Relaxed structures: Fd-3m La2Zr2O7(110) on F-43m DyNiSb(110)

1 cell of La2Zr2O7(110) on 3 of DyNiSb(110), with [1-10] along [1-1-2]; the film is strained by +1.1% and +1.1% in the plane and −0.6% along its normal. The learned potential PET-MAD placed the film on the substrate, for up to three pairs of terminations. DFT then relaxed up to 6 Å on each side of the interface, with the rest of the substrate held and the rest of the film rigid, and the same atoms of each slab alone.

The interface (30 Dy, 20 La, 30 Ni, 70 O, 30 Sb and 20 Zr atoms), relaxed in r2SCAN+rVV10:
200
Lattice="4.4503 6.2937 0 -8.9006 6.2937 0 0 0 56" pbc="T T F"
Sb -6.675 6.357 7.208
Sb -2.225 6.357 7.208
Sb 2.225 6.357 7.208
Dy -2.228 3.194 7.267
Dy 2.222 3.194 7.267
Dy -2.228 9.488 7.267
Ni -0.004 1.507 7.46
Ni -4.454 7.801 7.46
Ni -0.003 7.801 7.46
Sb -4.452 3.159 9.499
Sb -0.002 3.159 9.499
Ni -2.225 4.696 9.516
Ni 2.225 4.696 9.516
Dy -4.45 6.29 9.522
Dy 0 6.29 9.522
Sb -4.452 9.453 9.499
Ni -2.225 10.99 9.516
Dy -4.45 12.584 9.522
Ni 0 1.573 11.753
Dy -2.225 3.147 11.753
Dy 2.225 3.147 11.753
Sb -6.675 6.294 11.753
Sb -2.225 6.294 11.753
Sb 2.225 6.294 11.753
Ni -4.45 7.867 11.753
Ni 0 7.867 11.753
Dy -2.225 9.441 11.753
Dy 0 0 13.978
Sb -4.45 3.147 13.978
Sb 0 3.147 13.978
Ni -6.675 4.72 13.978
Ni -2.225 4.72 13.978
Ni 2.225 4.72 13.978
Dy -4.45 6.294 13.978
Dy 0 6.294 13.978
Sb -4.45 9.441 13.978
Ni 0 1.573 16.203
Dy -2.225 3.147 16.203
Dy 2.225 3.147 16.203
Sb -6.675 6.294 16.203
Sb -2.225 6.294 16.203
Sb 2.225 6.294 16.203
Ni -4.45 7.867 16.203
Ni 0 7.867 16.203
Dy -2.225 9.441 16.203
Dy 0 0 18.428
Sb -4.45 3.147 18.428
Sb 0 3.147 18.428
Ni -6.675 4.72 18.428
Ni -2.225 4.72 18.428
Ni 2.225 4.72 18.428
Dy -4.45 6.294 18.428
Dy 0 6.294 18.428
Sb -4.45 9.441 18.428
Ni 0 1.573 20.653
Dy -2.225 3.147 20.653
Dy 2.225 3.147 20.653
Sb -6.675 6.294 20.653
Sb -2.225 6.294 20.653
Sb 2.225 6.294 20.653
Ni -4.45 7.867 20.653
Ni 0 7.867 20.653
Dy -2.225 9.441 20.653
Sb -0.032 3.141 22.848
Ni 2.221 4.743 22.841
Sb -4.433 3.14 22.866
Ni -6.673 4.721 22.889
Ni -2.224 4.731 22.867
Dy -4.468 6.277 22.881
Dy 0.002 6.293 22.882
Sb -4.438 9.424 22.858
Dy -4.438 12.575 22.901
Dy 2.15 3.132 24.99
Ni -4.45 7.836 24.999
Ni -0.02 1.518 25.093
Dy -2.219 3.172 25.117
Sb -2.226 6.344 25.104
Sb 2.22 6.34 25.112
Ni 0.023 7.828 25.11
Dy -2.136 9.476 25.103
Sb -6.706 6.307 25.238
Sb -4.479 9.598 26.902
Ni -2.185 4.716 27.13
Ni 2.152 4.719 27.073
Dy -0.012 6.361 27.337
Sb -4.413 3.195 27.414
Sb 0.016 3.272 27.389
Dy -4.391 6.396 27.404
Ni -6.731 4.847 27.56
Dy 4.268 6.418 27.565
O -4.642 6.94 29.485
O -2.387 10.658 29.497
O -4.426 12.513 29.825
Zr -6.641 6.404 29.878
La -4.772 9.707 29.883
O -6.847 8.411 30.336
La -1.09 9.479 31.211
O 2.559 4.663 31.311
O -0.973 7.072 31.524
O -0.721 2.267 31.61
O -3.531 4.168 31.64
La -3.361 6.442 31.602
Zr 3.368 6.564 31.632
O -3.439 8.882 31.606
Zr 1.066 3.25 31.72
O -5.995 5.834 31.665
O 1.936 7.032 33.03
O 0.089 4.426 33.116
O -4.301 12.261 33.051
O -6.892 8.633 33.212
La -2.334 3.336 33.361
Zr -0.135 6.535 33.351
Zr -6.677 6.466 33.528
La -4.331 9.579 33.587
O -2.111 5.996 33.807
O -4.714 7.036 33.805
O -0.295 8.561 33.805
O -2.19 10.779 33.962
O -1.17 2.552 35.366
La 1.047 3.346 35.366
O -3.803 4.414 35.37
O 0.652 5.976 35.367
Zr -3.403 6.493 35.366
La 3.272 6.492 35.367
O -7.459 7.008 35.366
O -3 8.571 35.365
Zr -1.177 9.64 35.367
O -5.635 10.434 35.367
O -2.092 5.977 36.934
O -4.713 7.011 36.936
O -0.261 8.578 36.938
O -2.096 10.702 36.936
La -2.289 3.346 37.261
Zr -6.74 6.493 37.261
Zr -0.066 6.495 37.261
La -4.515 9.639 37.26
O 0.135 4.412 37.587
O 1.963 7.011 37.587
O -6.937 8.578 37.586
O -4.319 12.27 37.587
O -0.775 2.277 39.154
Zr 1.048 3.346 39.156
O -3.41 4.141 39.156
O 2.873 4.414 39.159
O -6.024 5.976 39.156
La -3.404 6.492 39.156
Zr 3.272 6.493 39.155
O -0.783 7.008 39.155
O -3.395 8.846 39.155
La -1.178 9.64 39.155
O 0.129 4.408 40.725
O 1.962 7.011 40.725
O -6.936 8.578 40.727
O -4.317 12.27 40.723
La -2.29 3.345 41.049
Zr -6.741 6.495 41.05
Zr -0.065 6.493 41.05
La -4.514 9.64 41.05
O -2.094 5.976 41.376
O -4.713 7.011 41.376
O -0.262 8.578 41.375
O -2.091 10.705 41.376
O -1.17 2.552 42.944
La 1.047 3.346 42.944
O -3.803 4.414 42.948
O 0.652 5.976 42.945
Zr -3.403 6.493 42.944
La 3.272 6.492 42.945
O -7.459 7.008 42.944
O -3 8.571 42.943
Zr -1.177 9.64 42.945
O -5.635 10.434 42.945
O -2.086 5.983 44.472
O -4.71 7.038 44.495
O -0.258 8.568 44.473
O -2.125 10.694 44.497
Zr -6.661 6.439 44.737
La -4.429 9.575 44.749
La -2.28 3.342 45.007
Zr -0.143 6.545 44.983
O -6.885 8.568 45.095
O -4.292 12.237 45.092
O 0.136 4.455 45.328
O 1.926 6.984 45.321
O -0.646 2.185 46.648
Zr 1.148 3.165 46.622
O -3.543 4.233 46.645
O -6.026 5.995 46.647
Zr 3.474 6.461 46.617
O -1.06 7.199 46.735
O 2.826 4.451 46.836
La -3.397 6.515 46.797
O -3.573 8.974 46.763
La -1.195 9.627 46.79
O -6.984 8.517 48.246
O -4.282 12.338 48.243
Zr -6.593 6.397 48.47
La -4.638 9.755 48.551
O -4.699 7.135 48.789
O -2.225 10.649 48.781

The strained slab of Fd-3m La2Zr2O7(110) alone (20 La, 70 O and 20 Zr atoms), relaxed in r2SCAN+rVV10:
110
Lattice="4.4503 6.2937 0 -8.9006 6.2937 0 0 0 33.6" pbc="T T F"
O -4.706 7.123 7.175
O -2.265 10.645 7.185
La -4.592 9.792 7.405
Zr -6.582 6.403 7.484
O -7.001 8.505 7.715
O -4.301 12.335 7.707
O 2.805 4.467 9.097
La -3.396 6.512 9.163
O -1.051 7.189 9.223
O -3.55 8.962 9.202
La -1.185 9.619 9.188
O -0.662 2.198 9.306
Zr 1.14 3.175 9.325
O -3.53 4.223 9.276
O -6.027 5.988 9.306
Zr 3.459 6.475 9.333
O 0.129 4.453 10.64
O 1.923 6.989 10.648
O -6.88 8.574 10.849
O -4.297 12.23 10.849
La -2.286 3.352 10.963
Zr -0.138 6.541 10.977
Zr -6.671 6.446 11.214
La -4.438 9.582 11.2
O -2.095 5.973 11.473
O -4.715 7.03 11.46
O -0.254 8.581 11.468
O -2.12 10.7 11.459
O -1.173 2.555 13.013
La 1.044 3.349 13.012
O -3.806 4.417 13.017
O 0.648 5.979 13.013
Zr -3.407 6.496 13.013
La 3.268 6.496 13.013
O -7.463 7.011 13.012
O -3.003 8.574 13.011
Zr -1.181 9.643 13.013
O -5.638 10.438 13.013
O -2.096 5.98 14.581
O -4.717 7.014 14.583
O -0.264 8.582 14.584
O -2.1 10.705 14.582
La -2.293 3.349 14.908
Zr -6.744 6.496 14.907
Zr -0.069 6.498 14.907
La -4.519 9.642 14.907
O 0.131 4.415 15.234
O 1.959 7.015 15.234
O -6.941 8.581 15.232
O -4.322 12.273 15.233
O -0.778 2.281 16.8
Zr 1.044 3.35 16.802
O -3.413 4.144 16.802
O 2.869 4.417 16.806
O -6.027 5.979 16.802
La -3.407 6.496 16.802
Zr 3.268 6.496 16.802
O -0.787 7.011 16.801
O -3.399 8.849 16.802
La -1.182 9.643 16.802
O 0.125 4.412 18.371
O 1.958 7.014 18.372
O -6.94 8.582 18.373
O -4.321 12.274 18.369
La -2.294 3.349 18.696
Zr -6.745 6.498 18.696
Zr -0.069 6.496 18.696
La -4.518 9.643 18.697
O -2.097 5.979 19.022
O -4.716 7.015 19.023
O -0.265 8.581 19.021
O -2.094 10.708 19.023
O -1.173 2.555 20.591
La 1.044 3.349 20.59
O -3.806 4.417 20.595
O 0.648 5.979 20.591
Zr -3.407 6.496 20.591
La 3.268 6.496 20.591
O -7.463 7.011 20.59
O -3.003 8.574 20.589
Zr -1.181 9.643 20.591
O -5.638 10.438 20.591
O -2.09 5.986 22.118
O -4.713 7.042 22.141
O -0.262 8.571 22.12
O -2.129 10.697 22.143
Zr -6.665 6.442 22.384
La -4.433 9.578 22.395
Zr -0.146 6.548 22.629
La -2.283 3.345 22.654
O -6.889 8.571 22.741
O -4.296 12.241 22.738
O 0.132 4.458 22.975
O 1.922 6.987 22.968
O -0.65 2.188 24.294
Zr 1.144 3.168 24.269
O -3.547 4.236 24.292
O -6.03 5.998 24.294
Zr 3.47 6.464 24.264
La -3.401 6.518 24.443
O -1.064 7.202 24.381
O -3.577 8.977 24.409
La -1.199 9.631 24.436
O 2.822 4.455 24.482
O -6.987 8.521 25.893
O -4.286 12.342 25.89
Zr -6.597 6.4 26.116
La -4.642 9.758 26.198
O -4.703 7.138 26.435
O -2.229 10.652 26.427
